Relaxed crystal structures

ZnMoN2 (P-6m2), relaxed in r2SCAN:
{"group": "P-6m2", "cell": {"a": 2.927, "c": 11.388}, "sites": [["Mo", "1a", 0, 0, 0], ["Mo", "1b", 0, 0, 0.5], ["Zn", "2h", "1/3", "2/3", 0.2691], ["N", "2h", "1/3", "2/3", 0.1062], ["N", "2i", "2/3", "1/3", 0.3857]]}

ZnMoN2 (R3m), relaxed in r2SCAN:
{"group": "R3m", "cell": {"a": 2.921, "c": 66.87}, "sites": [["Mo", "3a", 0, 0, 0.3333], ["Mo", "3a", 0, 0, 0.08], ["Mo", "3a", 0, 0, 0.1645], ["Mo", "3a", 0, 0, 0.2489], ["Zn", "3a", 0, 0, 0.7052], ["Zn", "3a", 0, 0, 0.7849], ["Zn", "3a", 0, 0, 0.536], ["Zn", "3a", 0, 0, 0.9538], ["N", "3a", 0, 0, 0.0197], ["N", "3a", 0, 0, 0.3944], ["N", "3a", 0, 0, 0.433], ["N", "3a", 0, 0, 0.813], ["N", "3a", 0, 0, 0.8509], ["N", "3a", 0, 0, 0.5641], ["N", "3a", 0, 0, 0.602], ["N", "3a", 0, 0, 0.9819]]}

ZnMoN2 (R3m), relaxed in r2SCAN:
{"group": "R3m", "cell": {"a": 2.917, "c": 17.102}, "sites": [["Mo", "3a", 0, 0, 0], ["Zn", "3a", 0, 0, 0.1529], ["N", "3a", 0, 0, 0.2626], ["N", "3a", 0, 0, 0.4112]]}
